Relaxed structures: P4/mmm NbRu(110) on Fm-3m Cu(111)

3 cells of NbRu(110) on 8 of Cu(111), with [1-10] along [1-21]; the film is strained by +1.7% and −1.0% in the plane and −0.4% along its normal. The learned potential PET-MAD placed the film on the substrate, for up to three pairs of terminations. DFT then relaxed up to 6 Å on each side of the interface, with the rest of the substrate held and the rest of the film rigid, and the same atoms of each slab alone.

The interface (48 Cu, 18 Nb and 18 Ru atoms), relaxed in r2SCAN+rVV10:
84
Lattice="0 4.3716 0 -10.0957 0 0 0 0 38.4" pbc="T T F"
Cu -8.833 0.724 7.61
Cu -6.309 0.724 7.61
Cu -3.785 0.724 7.61
Cu -1.261 0.724 7.61
Cu -7.571 2.909 7.61
Cu -5.047 2.909 7.61
Cu -2.523 2.909 7.61
Cu 0.001 2.909 7.61
Cu -7.572 1.452 9.637
Cu -5.048 1.452 9.637
Cu -2.524 1.452 9.637
Cu 0 1.452 9.637
Cu -8.834 3.638 9.637
Cu -6.31 3.638 9.637
Cu -3.786 3.638 9.637
Cu -1.262 3.638 9.637
Cu -10.091 0.002 11.67
Cu -7.567 0.002 11.67
Cu -5.043 0.002 11.67
Cu -2.519 0.002 11.67
Cu -8.829 2.188 11.67
Cu -6.305 2.188 11.67
Cu -3.781 2.188 11.67
Cu -1.257 2.188 11.67
Cu -8.817 0.749 13.693
Cu -1.258 0.749 13.691
Cu -10.085 2.934 13.698
Cu -7.547 2.916 13.725
Cu -5.037 2.891 13.739
Cu -2.526 2.918 13.725
Cu -6.292 0.718 13.759
Cu -3.781 0.719 13.758
Cu -10.082 1.508 15.719
Cu -8.821 3.699 15.716
Cu -1.243 3.703 15.716
Cu -7.555 1.463 15.792
Cu -2.507 1.468 15.787
Cu -6.265 3.581 15.81
Cu -3.795 3.586 15.812
Cu -5.03 1.389 15.896
Cu -8.848 2.327 17.742
Cu -1.213 2.341 17.746
Cu -10.07 0.172 17.821
Cu -7.504 4.317 17.763
Cu -2.549 4.341 17.763
Cu -6.306 2.052 17.975
Cu -3.743 2.066 17.971
Cu -5.024 4.206 18.036
Nb -8.334 1.114 19.91
Nb -1.642 1.102 19.911
Ru -10.032 3.265 20.097
Ru -6.748 3.379 20.159
Ru -3.219 3.37 20.156
Nb -4.989 1.2 20.394
Nb -8.391 3.318 22.139
Nb -1.577 3.313 22.139
Ru -10.033 1.12 22.196
Ru -6.957 1.158 22.245
Ru -3.011 1.152 22.245
Nb -4.983 3.362 22.361
Nb -4.984 1.156 24.17
Ru -10.032 3.321 24.339
Nb -8.4 1.138 24.415
Nb -1.567 1.136 24.415
Ru -6.91 3.329 24.373
Ru -3.056 3.327 24.372
Ru -10.029 1.142 26.519
Ru -6.663 1.142 26.519
Ru -3.298 1.142 26.519
Nb -8.349 3.328 26.52
Nb -4.983 3.328 26.52
Nb -1.618 3.328 26.52
Nb -8.345 1.141 28.722
Nb -4.98 1.141 28.722
Nb -1.615 1.141 28.722
Ru -10.037 3.325 28.668
Ru -6.671 3.325 28.668
Ru -3.306 3.325 28.668
Ru -10.008 1.136 30.698
Ru -6.643 1.136 30.698
Ru -3.278 1.136 30.698
Nb -8.349 3.329 30.869
Nb -4.983 3.329 30.869
Nb -1.618 3.329 30.869

The strained slab of P4/mmm NbRu(110) alone (18 Nb and 18 Ru atoms), relaxed in r2SCAN+rVV10:
36
Lattice="0 4.3716 0 -10.0957 0 0 0 0 24" pbc="T T F"
Nb -8.356 1.114 6.464
Nb -1.645 1.111 6.465
Ru -9.97 3.294 6.722
Ru -6.707 3.287 6.832
Ru -3.14 3.299 6.823
Nb -4.986 1.115 7.083
Nb -8.367 3.296 8.706
Nb -1.533 3.297 8.708
Ru -10.001 1.11 8.764
Ru -6.973 1.109 8.833
Ru -2.935 1.111 8.837
Nb -4.952 3.296 8.97
Nb -4.954 1.11 10.766
Ru -10.001 3.297 10.941
Nb -8.37 1.111 11.002
Nb -1.542 1.111 11.004
Ru -6.886 3.296 10.965
Ru -3.019 3.297 10.966
Ru -9.998 1.111 13.113
Ru -6.632 1.111 13.113
Ru -3.267 1.111 13.113
Nb -8.318 3.296 13.113
Nb -4.952 3.296 13.113
Nb -1.587 3.296 13.113
Nb -8.314 1.11 15.315
Nb -4.949 1.11 15.315
Nb -1.584 1.11 15.315
Ru -10.005 3.294 15.261
Ru -6.64 3.294 15.261
Ru -3.275 3.294 15.261
Ru -9.977 1.105 17.292
Ru -6.612 1.105 17.292
Ru -3.247 1.105 17.292
Nb -8.318 3.298 17.462
Nb -4.952 3.298 17.462
Nb -1.587 3.298 17.462
